Relaxed structures from a DFT study of a Ge dangling bond (backed by two Si and one Ge) near the interface of SiO2 on relaxed Si0.75Ge0.25(001)

They can include metastable forms and reference structures, such as a clean host or a free molecule. Learned potentials proposed many of the starting structures, and made any amorphous part.

A periodic cell (Ge24H3O72Si112, charge -1), relaxed in HSE06:
211
Lattice="10.9898 0 0 0 10.9898 0 0.0872 0.6446 30.3031" pbc="T T T"
H 2.716 8.343 0.051
O 10.597 5.284 0.16
O 10.907 0.363 0.334
O 5.289 9.119 0.435
O 3.513 10.943 0.404
Ge 6.599 1.206 0.553
Ge 1.71 7.319 0.564
Si 4.685 4.717 0.729
Si 0.951 1.531 0.827
Si 6.565 6.266 0.754
Si 9.86 10.188 0.817
Si 9.49 4.374 0.918
Si 5.761 8.236 1.74
Si 2.73 0.404 1.808
Si 5.583 2.908 1.948
Si 2.866 5.705 1.908
Si 0.102 8.497 1.952
Si 8.195 0.212 2.066
Si 10.828 2.972 2.188
Si 8.195 5.662 2.289
Si 4.199 7.114 3.245
Si 1.532 9.834 3.249
Si 4.135 1.617 3.276
Si 1.439 4.338 3.28
Si 9.675 7.153 3.343
Si 6.932 9.671 3.286
Si 9.521 1.562 3.487
Si 6.912 4.155 3.484
Ge 5.493 0.121 4.612
Ge 0.057 0.147 4.675
Si 2.791 2.974 4.671
Ge 0.044 5.699 4.682
Ge 5.49 5.654 4.691
Si 2.851 8.467 4.652
Si 8.325 8.458 4.738
Si 8.268 2.911 4.894
Ge 6.861 1.492 6.143
Ge 1.428 1.588 6.08
Si 4.117 4.303 6.11
Si 9.671 4.322 6.135
Ge 6.934 7.048 6.09
Ge 1.451 7.103 6.074
Si 4.151 9.794 6.088
Si 9.671 9.795 6.124
Si 5.528 8.444 7.448
Si 2.802 0.177 7.458
Si 5.489 2.932 7.475
Si 0.042 2.951 7.475
Si 2.783 5.683 7.471
Si 8.3 5.672 7.49
Si 0.041 8.44 7.484
Si 8.304 11.145 7.494
Si 4.131 1.571 8.83
Si 9.653 1.576 8.818
Si 1.423 4.299 8.819
Si 6.921 4.276 8.812
Si 4.151 7.077 8.8
Si 9.641 7.071 8.831
Si 1.438 9.796 8.825
Si 6.918 9.779 8.815
Si 8.307 2.939 10.185
Si 2.796 2.956 10.185
Ge 10.997 5.645 10.194
Ge 5.511 5.666 10.17
Si 2.809 8.435 10.19
Si 8.272 8.441 10.18
Ge 0.042 11.173 10.204
Ge 5.534 11.171 10.193
Ge 1.444 1.609 11.624
Ge 6.943 1.591 11.617
Si 4.139 4.298 11.578
Si 9.631 4.272 11.609
Ge 1.431 7.034 11.585
Ge 6.905 7.066 11.592
Si 4.162 9.788 11.582
Si 9.62 9.784 11.555
Si 8.269 5.654 12.946
Si 10.957 8.395 12.887
Si 5.546 3.018 12.957
Si 11.024 2.972 13.014
Si 2.772 5.606 12.982
Si 5.493 8.428 12.977
Si 2.852 11.18 12.95
Si 8.33 11.162 12.968
Si 1.366 9.781 14.13
Si 4.242 1.611 14.291
Si 9.626 1.619 14.336
Si 4.069 7.049 14.301
Si 9.655 6.976 14.287
Si 6.962 9.752 14.279
Si 1.405 4.303 14.434
Si 6.889 4.382 14.368
Si 2.62 8.412 15.553
Si 8.331 8.376 15.624
Ge 0.062 11.152 15.607
Ge 5.68 11.199 15.646
Si 2.796 2.843 15.722
Si 8.37 3.103 15.683
Ge 5.467 5.804 15.764
Ge 10.95 5.655 15.855
Ge 3.734 10.157 16.667
Si 1.995 0.839 16.813
Si 10.121 9.335 16.814
Si 0.844 7.657 16.931
Si 7.138 1.622 16.968
Si 4.192 4.233 17.051
Si 6.916 7.21 17.117
Ge 10.046 3.819 17.32
O 8.318 0.948 17.919
O 7.565 6.069 18.054
H 3.936 9.745 18.118
Si 5.463 2.623 18.227
O 3.299 5.067 18.193
O 6.333 8.348 18.17
O 9.738 9.771 18.366
O 1.843 0.694 18.48
O 4.35 1.471 18.612
O 1.076 7.568 18.588
Si 8.782 5.299 18.814
Si 8.835 10.921 19.049
O 0.903 5.092 19.345
Si 2.928 1.495 19.375
O 2.296 2.954 19.408
Si 2.395 4.528 19.422
O 9.745 6.503 19.414
Si 0.343 6.577 19.636
Si 6.473 9.025 19.629
O 5.988 3.143 19.672
O 7.498 10.261 19.679
O 9.711 0.681 20.207
O 8.064 4.666 20.162
O 5.021 9.559 20.15
Si 6.625 4.194 20.694
O 6.989 7.963 20.752
O 3.194 1.033 20.892
O 3 4.913 20.863
O 5.567 5.407 20.867
O 3.807 7.374 20.896
O 0.721 6.926 21.173
Si 4.138 5.883 21.415
Si 4.214 8.858 21.371
Si 10.303 11.319 21.671
O 2.899 9.656 21.84
O 0.902 0.51 21.903
O 10.014 9.753 21.904
O 6.787 3.432 22.109
Si 2.479 11.207 22.073
Si 6.748 8.035 22.35
O 5.283 8.699 22.601
Si 0.434 6.654 22.727
O 9.531 1.178 22.805
O 4.059 5.851 23.028
O 6.869 6.556 22.96
O 10.924 5.169 23.14
O 10.136 7.51 23.147
O 7.846 8.938 23.092
Si 9.449 8.943 23.162
O 3.009 0.622 23.548
Si 6.388 3.079 23.621
O 1.758 6.988 23.61
O 5.044 2.208 23.734
Si 9.109 1.857 24.202
O 7.539 2.154 24.241
Si 3.099 6.329 24.235
O 9.931 3.207 24.397
Si 10.042 4.796 24.447
Si 7.043 5.869 24.405
O 6.235 4.466 24.452
Si 3.961 1.394 24.602
O 8.601 5.512 24.568
O 9.831 9.55 24.573
O 2.774 5.044 25.144
O 3.879 7.402 25.161
O 3.062 2.464 25.404
O 9.408 0.939 25.489
O 6.471 6.918 25.512
O 4.646 11.425 25.729
O 10.824 5.207 25.796
Si 10.054 10.502 25.809
O 0.662 10.626 26.011
Si 3.16 3.873 26.166
Si 5.116 7.518 26.202
O 5.221 9.061 26.683
O 4.596 4.086 26.873
Si 4.489 10.466 27.038
O 9.388 9.866 27.141
O 2.907 10.251 27.297
O 2.151 3.866 27.401
Si 10.564 5.124 27.375
Si 1.427 10.844 27.413
O 4.859 6.617 27.522
O 9.072 5.641 27.74
O 1.345 1.414 27.756
O 10.707 3.598 27.943
Si 5.129 5.095 28.013
O 6.694 4.722 28.148
O 0.659 6.123 28.063
Si 1.169 2.928 28.24
O 5.055 11.084 28.446
O 0.62 10.015 28.542
Si 10.051 9.541 28.574
Si 7.941 5.434 28.869
O 10.089 7.987 28.95
Si 0.296 6.975 29.395
O 4.427 4.939 29.463
O 7.377 6.813 29.547
H 7.4 2.387 29.624
O 9.241 10.315 29.73
O 1.537 2.99 29.803
O 8.553 4.481 30.044
Si 5.064 11.215 30.088

A periodic cell (Ge24H3O72Si112, net moment 1 μB), relaxed in HSE06:
211
Lattice="10.9898 0 0 0 10.9898 0 0.0872 0.6446 30.3031" pbc="T T T"
H 2.721 8.341 0.051
O 10.611 5.271 0.157
O 10.91 0.359 0.334
O 5.29 9.118 0.44
O 3.515 10.942 0.406
Ge 6.603 1.204 0.549
Ge 1.715 7.316 0.56
Si 4.686 4.715 0.726
Si 0.952 1.529 0.827
Si 6.566 6.263 0.752
Si 9.861 10.185 0.809
Si 9.495 4.371 0.913
Si 5.766 8.233 1.739
Si 2.733 0.404 1.807
Si 5.588 2.906 1.943
Si 2.868 5.703 1.905
Si 0.106 8.495 1.945
Si 8.198 0.209 2.062
Si 10.829 2.969 2.188
Si 8.201 5.662 2.284
Si 4.203 7.11 3.243
Si 1.536 9.831 3.244
Si 4.141 1.615 3.273
Si 1.443 4.335 3.276
Si 9.682 7.152 3.337
Si 6.939 9.668 3.284
Si 9.525 1.557 3.484
Si 6.919 4.153 3.478
Ge 5.498 0.119 4.606
Si 2.857 8.465 4.647
Ge 0.062 0.144 4.669
Si 2.798 2.972 4.666
Ge 0.05 5.697 4.676
Ge 5.497 5.651 4.684
Si 8.333 8.457 4.734
Si 8.273 2.909 4.889
Ge 6.867 1.488 6.137
Ge 1.436 1.585 6.073
Si 4.125 4.3 6.104
Si 9.678 4.32 6.127
Ge 6.942 7.045 6.082
Ge 1.458 7.1 6.068
Si 4.158 9.791 6.082
Si 9.679 9.793 6.119
Si 5.536 8.442 7.44
Si 2.81 0.175 7.451
Si 0.05 2.949 7.467
Si 5.497 2.929 7.468
Si 2.792 5.681 7.463
Si 8.308 5.669 7.482
Si 0.05 8.438 7.478
Si 8.312 11.143 7.486
Si 4.14 1.568 8.823
Si 9.662 1.573 8.808
Si 1.433 4.296 8.81
Si 6.93 4.272 8.803
Si 4.16 7.075 8.792
Si 9.65 7.068 8.822
Si 1.448 9.792 8.818
Si 6.927 9.776 8.807
Si 8.316 2.935 10.174
Si 2.804 2.954 10.175
Ge 11.008 5.645 10.182
Ge 5.521 5.663 10.16
Si 2.821 8.433 10.183
Si 8.282 8.438 10.171
Ge 0.052 11.172 10.193
Ge 5.542 11.167 10.185
Si 9.63 9.784 11.542
Ge 1.457 1.604 11.613
Ge 6.953 1.589 11.605
Si 4.147 4.297 11.566
Si 9.643 4.269 11.593
Ge 1.44 7.032 11.575
Ge 6.913 7.065 11.582
Si 4.174 9.783 11.575
Si 5.548 3.01 12.941
Si 8.285 5.65 12.931
Si 10.973 8.403 12.874
Si 2.864 11.176 12.942
Si 0.045 2.972 12.998
Si 2.789 5.611 12.973
Si 5.505 8.424 12.972
Si 8.334 11.152 12.957
Si 1.38 9.781 14.128
Si 4.258 1.599 14.282
Si 9.662 1.591 14.312
Si 6.878 4.401 14.343
Si 4.082 7.048 14.301
Si 9.658 6.99 14.264
Si 6.977 9.74 14.276
Si 1.444 4.274 14.415
Si 8.292 3.007 15.611
Si 2.642 8.42 15.552
Si 8.343 8.371 15.635
Ge 0.082 11.142 15.614
Ge 5.687 11.179 15.639
Si 2.829 2.83 15.721
Ge 0.07 5.734 15.792
Ge 5.474 5.81 15.777
Ge 3.752 10.154 16.681
Si 2.017 0.829 16.819
Si 10.12 9.346 16.831
Si 7.114 1.585 16.999
Si 0.875 7.705 16.959
Si 4.199 4.234 17.056
Ge 9.737 4.163 17.139
Si 6.888 7.255 17.133
O 8.343 0.972 17.925
O 7.504 6.142 18.138
H 3.94 9.755 18.135
Si 5.46 2.628 18.249
O 3.269 5.063 18.169
O 6.312 8.411 18.161
O 9.724 9.777 18.378
O 1.844 0.688 18.481
O 1.093 7.584 18.608
O 4.338 1.5 18.654
Si 8.713 5.42 18.922
Si 8.834 10.935 19.067
O 0.862 5.098 19.292
Si 2.901 1.508 19.395
O 2.241 2.959 19.381
Si 2.359 4.533 19.399
O 9.748 6.565 19.444
Si 6.453 9.059 19.639
O 6.062 3.148 19.658
Si 0.358 6.592 19.654
O 7.482 10.295 19.68
O 9.716 0.698 20.213
O 8.061 4.714 20.233
O 5.001 9.585 20.158
Si 6.609 4.199 20.731
O 6.973 7.982 20.745
O 2.963 4.931 20.832
O 3.152 1.062 20.914
O 5.529 5.392 20.855
O 3.799 7.385 20.882
O 0.746 6.899 21.185
Si 4.104 5.891 21.407
Si 4.196 8.868 21.376
Si 10.282 11.322 21.689
O 2.88 9.666 21.834
O 0.877 0.509 21.935
O 9.984 9.753 21.889
O 6.768 3.428 22.129
Si 2.456 11.213 22.097
Si 6.734 8.037 22.351
O 5.269 8.701 22.599
Si 0.429 6.646 22.744
O 9.488 1.174 22.809
O 6.851 6.55 22.943
O 4.022 5.847 23.013
O 10.918 5.159 23.142
O 10.118 7.503 23.113
O 7.833 8.933 23.096
Si 9.438 8.939 23.157
O 3.002 0.614 23.564
Si 6.367 3.083 23.648
O 1.742 6.992 23.63
O 5.026 2.212 23.743
Si 9.089 1.85 24.218
Si 3.088 6.327 24.245
O 7.523 2.166 24.268
O 9.925 3.194 24.397
Si 10.033 4.783 24.449
Si 7.035 5.874 24.399
O 6.211 4.481 24.457
O 8.591 5.501 24.545
Si 3.95 1.393 24.619
O 9.847 9.542 24.56
O 2.769 5.04 25.148
O 3.885 7.399 25.152
O 3.046 2.461 25.413
O 9.388 0.919 25.491
O 6.477 6.934 25.498
O 4.648 11.427 25.736
O 10.812 5.202 25.793
Si 10.052 10.488 25.808
O 0.657 10.63 26.01
Si 3.152 3.87 26.175
Si 5.119 7.519 26.2
O 5.216 9.061 26.683
O 4.592 4.078 26.875
Si 4.485 10.465 27.043
O 9.388 9.839 27.133
O 2.903 10.255 27.296
O 2.144 3.87 27.408
Si 10.559 5.125 27.376
Si 1.422 10.845 27.413
O 4.865 6.609 27.511
O 9.067 5.643 27.736
O 1.337 1.414 27.759
O 10.701 3.599 27.946
Si 5.13 5.089 28.011
O 6.694 4.714 28.146
O 0.656 6.128 28.054
Si 1.162 2.928 28.244
O 5.055 11.08 28.449
O 0.616 10.008 28.537
Si 10.048 9.531 28.572
Si 7.939 5.432 28.867
O 10.086 7.982 28.966
Si 0.299 6.97 29.393
O 4.428 4.941 29.461
O 7.372 6.809 29.544
H 7.407 2.385 29.623
O 9.239 10.316 29.722
O 1.535 2.992 29.806
O 8.554 4.481 30.043
Si 5.066 11.213 30.089

A periodic cell (Ge48H7O144Si224, charge +1), relaxed in HSE06:
423
Lattice="10.9898 10.9898 0 -10.9898 10.9898 0 0.0872 0.6446 30.3031" pbc="T T T"
H -8.265 8.341 0.057
H 2.724 8.341 0.057
O -0.372 5.271 0.158
O -0.373 16.261 0.158
O -0.08 0.359 0.333
O -0.079 11.348 0.335
O -5.694 9.115 0.442
O 5.298 9.115 0.441
O -7.471 10.937 0.411
O 3.52 10.934 0.416
Ge 1.715 7.316 0.561
Ge -4.385 12.194 0.551
Ge 6.605 12.195 0.552
Ge 1.716 18.306 0.561
Si 4.684 4.71 0.727
Si 4.685 15.703 0.728
Si 0.953 1.525 0.832
Si -4.421 6.262 0.754
Si -1.13 10.186 0.809
Si 9.859 10.185 0.803
Si 0.957 12.513 0.832
Si -4.421 17.249 0.753
Si -1.489 4.37 0.911
Si -1.489 15.359 0.912
Si -5.222 8.231 1.743
Si 5.768 8.229 1.742
Si -8.257 11.388 1.809
Si 2.734 11.387 1.813
Si 2.865 5.697 1.904
Si 0.102 8.492 1.945
Si -5.403 13.894 1.947
Si 5.587 13.895 1.947
Si 2.865 16.688 1.905
Si 0.101 19.482 1.942
Si -2.791 11.201 2.065
Si 8.199 11.199 2.063
Si -0.161 2.968 2.189
Si -0.158 13.958 2.188
Si -2.783 5.66 2.282
Si -2.784 16.649 2.282
Si -6.793 7.112 3.239
Si 4.196 7.111 3.238
Si -9.455 9.825 3.241
Si 1.536 9.824 3.244
Si 1.441 4.329 3.276
Si -1.312 7.152 3.337
Si -4.044 9.665 3.282
Si 6.945 9.665 3.282
Si -6.855 12.606 3.272
Si 4.137 12.606 3.273
Si 1.442 15.32 3.276
Si -1.312 18.142 3.336
Si -1.468 1.561 3.483
Si -4.067 4.154 3.474
Si -1.467 12.552 3.483
Si -4.067 15.143 3.473
Ge -5.489 11.109 4.601
Ge 5.502 11.109 4.603
Si 2.795 2.971 4.67
Ge -5.49 5.657 4.678
Ge 0.049 5.696 4.674
Ge 5.499 5.656 4.677
Si -8.138 8.462 4.651
Si -2.658 8.454 4.738
Si 2.853 8.461 4.652
Si 8.332 8.454 4.739
Ge -10.925 11.137 4.665
Ge 0.065 11.136 4.665
Si 2.796 13.961 4.671
Ge 0.049 16.687 4.673
Si -2.718 2.909 4.89
Si -2.718 13.9 4.89
Ge 1.434 1.582 6.074
Si -1.311 4.319 6.126
Si 4.127 4.304 6.095
Ge -4.049 7.043 6.084
Ge 1.456 7.097 6.068
Si -6.831 9.792 6.075
Si -1.306 9.793 6.112
Si 4.159 9.791 6.075
Si 9.684 9.795 6.112
Ge -4.124 12.476 6.135
Ge 6.866 12.477 6.137
Ge 1.435 12.572 6.074
Si -1.311 15.31 6.124
Si 4.129 15.294 6.097
Ge -4.05 18.032 6.083
Ge 1.456 18.088 6.068
Si -5.456 8.443 7.439
Si 5.535 8.443 7.44
Si 0.051 2.948 7.469
Si -2.681 5.667 7.484
Si 2.795 5.678 7.462
Si 0.048 8.438 7.478
Si -2.675 11.14 7.482
Si 8.317 11.142 7.484
Si -8.177 11.162 7.452
Si 2.813 11.162 7.452
Si -5.495 13.92 7.464
Si 0.05 13.938 7.467
Si 5.497 13.922 7.466
Si -2.681 16.657 7.482
Si 2.796 16.671 7.462
Si 0.049 19.43 7.477
Si -1.329 1.575 8.808
Si -4.059 4.27 8.803
Si 1.438 4.295 8.81
Si -6.831 7.076 8.79
Si -1.342 7.069 8.821
Si 4.157 7.076 8.788
Si -9.539 9.79 8.816
Si -4.058 9.774 8.803
Si 1.451 9.787 8.815
Si 6.931 9.776 8.802
Si -6.851 12.561 8.82
Si -1.329 12.561 8.804
Si 4.14 12.56 8.819
Si -4.06 15.259 8.798
Si 1.438 15.284 8.806
Si -1.343 18.062 8.818
Si -2.673 2.936 10.179
Ge 0.021 5.645 10.18
Si -8.168 8.433 10.185
Si -2.711 8.436 10.175
Si 2.819 8.428 10.185
Ge -10.931 11.175 10.192
Ge -5.444 11.169 10.178
Ge 0.051 11.167 10.188
Ge 5.548 11.171 10.179
Si -8.184 13.941 10.184
Si -2.677 13.919 10.172
Si 2.806 13.944 10.179
Ge 0.024 16.639 10.173
Ge -5.468 16.652 10.154
Ge 5.522 16.656 10.159
Si -2.707 19.43 10.174
Si -1.353 9.777 11.541
Si -1.36 20.782 11.539
Si -1.343 4.272 11.591
Ge 1.439 7.027 11.576
Ge -4.078 7.062 11.583
Si -6.813 9.788 11.569
Si 4.177 9.785 11.562
Ge -9.536 12.597 11.619
Ge -4.035 12.573 11.605
Ge 1.46 12.584 11.604
Ge 6.952 12.58 11.604
Si -6.838 15.293 11.567
Si -1.343 15.26 11.574
Si 4.152 15.286 11.566
Ge 1.441 18.019 11.573
Ge -4.085 18.06 11.575
Si -2.705 5.649 12.932
Si -0.016 8.394 12.882
Si -8.119 11.18 12.94
Si 2.868 11.17 12.936
Si -5.441 13.993 12.945
Si 5.553 14.003 12.949
Si -2.702 16.638 12.915
Si -0.001 19.407 12.869
Si 0.044 2.976 13.005
Si 2.789 5.608 12.979
Si -5.489 8.425 12.968
Si 5.5 8.429 12.97
Si -2.658 11.139 12.954
Si 8.339 11.161 12.957
Si 0.042 13.959 12.979
Si 2.793 16.605 12.976
Si 1.391 9.773 14.122
Si 1.389 20.782 14.133
Si -1.354 18.003 14.237
Si -1.332 6.98 14.272
Si 4.071 7.06 14.296
Si -4.011 9.728 14.275
Si 6.973 9.75 14.262
Si -6.729 12.59 14.294
Si -1.295 12.553 14.293
Si 4.261 12.582 14.275
Si 9.657 12.59 14.321
Si -4.12 15.417 14.333
Si 6.881 15.393 14.348
Si 4.081 18.045 14.302
Si 1.443 4.276 14.423
Si 1.458 15.229 14.395
Si -2.65 8.364 15.638
Si 2.636 8.422 15.567
Ge 0.098 11.121 15.618
Ge -5.3 11.164 15.64
Ge 5.686 11.177 15.639
Si -2.736 13.93 15.571
Si 8.286 14.008 15.628
Si -2.648 19.385 15.628
Si 2.653 19.427 15.558
Ge 0.093 22.145 15.617
Si -8.154 13.826 15.733
Si 2.846 13.809 15.729
Ge 0.053 5.721 15.804
Ge 5.456 5.824 15.781
Ge 0.115 16.768 15.753
Ge 5.471 16.806 15.777
Ge 3.762 10.147 16.689
Ge -7.232 10.163 16.7
Si -0.876 9.338 16.833
Si -8.963 11.828 16.83
Si 2.028 11.81 16.824
Si -0.87 20.355 16.83
Si 0.863 7.695 16.966
Si -3.888 12.552 17.022
Si 7.104 12.575 16.999
Ge -1.47 15.395 16.979
Si 0.883 18.73 16.97
Si -4.099 7.245 17.131
Si 6.885 7.272 17.107
Si -6.793 15.232 17.074
Si 4.202 15.229 17.057
Ge -1.238 4.13 17.176
H -0.23 3.064 17.621
O -2.627 11.996 17.941
O 8.336 11.965 17.924
O -3.409 17.105 18.038
O -3.454 6.108 18.088
H 3.951 9.757 18.145
O 3.274 5.071 18.187
O -4.672 8.385 18.174
O 6.331 8.374 18.19
H -7.041 9.755 18.151
O 3.244 16.051 18.151
Si -5.531 13.625 18.26
Si 5.454 13.62 18.255
O -1.269 9.786 18.374
O -1.273 20.769 18.377
O -9.143 11.681 18.49
O 1.838 11.668 18.484
O 1.084 7.596 18.615
O 1.096 18.582 18.615
O -6.654 12.503 18.671
O 4.318 12.502 18.653
Si -2.268 5.405 18.923
Si -2.282 16.456 18.987
Si -2.154 10.94 19.074
Si 8.831 10.943 19.07
O 0.859 5.114 19.297
O 0.836 16.088 19.26
O 2.234 2.968 19.382
Si 2.352 4.542 19.413
O -1.25 6.568 19.44
Si -8.095 12.507 19.41
Si 2.885 12.501 19.4
O 2.205 13.947 19.364
Si 2.34 15.52 19.384
O -1.235 17.582 19.47
Si -4.534 9.054 19.644
Si 0.349 6.604 19.663
Si 6.462 9.053 19.658
O -3.519 10.303 19.657
O 7.481 10.295 19.679
O -4.893 14.14 19.655
O 6.059 14.132 19.663
Si 0.374 17.588 19.664
O -2.943 4.722 20.233
O -5.988 9.579 20.157
O 5.007 9.575 20.162
O -1.276 11.688 20.221
O 9.716 11.696 20.208
O -2.948 15.742 20.26
Si 6.599 15.192 20.735
O 2.95 4.932 20.849
O -4.005 7.989 20.754
O 6.989 7.978 20.762
Si -4.398 15.187 20.755
O 2.944 15.926 20.811
O 5.511 16.38 20.843
O 3.795 7.385 20.894
O -7.843 12.064 20.927
O 3.139 12.067 20.919
O -5.479 16.375 20.856
O 3.788 18.376 20.878
O 0.732 6.911 21.193
O 0.772 17.869 21.19
Si 4.091 5.892 21.424
Si -6.797 8.867 21.376
Si 4.197 8.867 21.384
Si 4.088 16.88 21.4
Si -0.713 11.311 21.7
Si 10.274 11.326 21.689
O -8.111 9.67 21.829
O 2.884 9.674 21.831
O -1.021 9.744 21.887
O -10.119 11.491 21.933
O 0.872 11.489 21.936
O -1.031 20.75 21.879
Si -8.539 11.214 22.105
Si 2.453 11.217 22.104
O -4.227 14.413 22.142
O 6.755 14.425 22.132
Si -4.258 8.033 22.36
Si 6.736 8.033 22.37
O -5.726 8.696 22.597
O 5.272 8.702 22.604
Si 0.424 6.647 22.754
O -1.505 12.155 22.817
O 9.482 12.173 22.802
Si 0.436 17.634 22.753
O -4.148 6.544 22.943
O -4.148 17.53 22.948
O 4.024 5.844 23.028
O 4.001 16.825 23.003
O -0.074 5.158 23.142
O -0.872 7.505 23.136
O -3.162 8.926 23.112
O 7.835 8.923 23.122
O -0.871 18.494 23.083
Si -1.557 8.939 23.167
O -0.067 16.151 23.151
Si -1.549 19.93 23.156
O 1.743 6.991 23.632
O -7.996 11.603 23.571
O 2.997 11.607 23.568
O 1.742 17.991 23.642
O -5.981 13.212 23.75
O 5.025 13.195 23.746
Si -4.627 14.063 23.666
Si 6.36 14.076 23.654
Si -1.911 12.833 24.224
Si 9.087 12.841 24.218
Si 3.089 17.316 24.249
Si 3.084 6.327 24.258
O -3.484 13.121 24.268
O 7.524 13.168 24.268
O -1.053 3.186 24.405
Si -3.957 5.87 24.402
O -1.1 14.194 24.379
Si -3.951 16.866 24.411
Si -0.957 4.777 24.451
O -2.404 5.485 24.538
O -4.756 15.462 24.473
O 6.197 15.473 24.461
Si -0.96 15.777 24.455
O -1.143 9.566 24.556
Si -7.05 12.384 24.629
Si 3.947 12.383 24.626
O -2.389 16.522 24.552
O -1.106 20.526 24.551
O 3.898 18.386 25.143
O 2.764 5.039 25.156
O 3.881 7.4 25.162
O 2.768 16.033 25.154
O -7.955 13.449 25.424
O 3.044 13.454 25.415
O -4.504 6.936 25.5
O -1.589 11.923 25.505
O 9.375 11.893 25.48
O -4.518 17.926 25.501
O -6.344 11.429 25.739
O 4.642 11.425 25.741
O -0.181 5.205 25.793
Si -0.933 10.496 25.816
O -0.174 16.172 25.799
Si -0.93 21.474 25.804
O 0.663 10.629 26.017
O 0.661 21.639 26.014
Si 3.149 3.869 26.184
Si -5.864 7.52 26.2
Si 5.116 7.52 26.209
Si 3.151 14.861 26.181
O -5.772 9.061 26.681
O 5.218 9.061 26.689
O -6.396 15.067 26.873
O 4.591 15.066 26.878
Si -6.503 10.464 27.046
O -1.6 9.84 27.134
Si 4.486 10.464 27.051
O -1.595 20.817 27.125
O 2.905 10.248 27.307
O -8.086 10.254 27.299
O 2.15 3.874 27.423
Si -0.43 5.125 27.377
Si -9.564 10.849 27.42
Si 1.426 10.841 27.423
O 2.144 14.859 27.414
Si -0.428 16.106 27.384
O 4.864 6.607 27.518
O 4.867 17.598 27.509
O -1.923 5.643 27.737
O -1.92 16.628 27.738
O -9.643 12.406 27.777
O 1.344 12.401 27.768
O -0.286 3.599 27.946
O -0.286 14.583 27.96
Si -5.859 16.076 28.012
Si 5.131 16.079 28.012
O 0.657 6.129 28.052
O -4.294 15.702 28.146
O 6.694 15.703 28.149
O 0.659 17.114 28.054
Si 1.164 2.931 28.254
Si 1.167 13.914 28.253
O 0.616 10.006 28.544
O -5.932 11.078 28.451
O 5.057 11.082 28.454
O 0.617 20.995 28.536
Si -0.942 9.529 28.575
Si -0.939 20.516 28.568
Si -3.05 5.432 28.868
Si -3.049 16.419 28.868
O -0.906 7.979 28.968
O -0.903 18.968 28.965
Si 0.3 6.971 29.391
Si 0.302 17.959 29.392
O -3.618 6.809 29.545
O -6.561 15.924 29.462
O 4.427 15.933 29.462
O -3.617 17.797 29.544
H -3.581 13.379 29.627
H 7.408 13.38 29.627
O -1.752 10.315 29.724
O 9.24 10.315 29.716
O 1.532 2.999 29.817
O 1.544 13.978 29.814
O -2.433 4.482 30.043
O -2.433 15.471 30.045
Si -5.92 11.21 30.091
Si 5.071 11.211 30.094
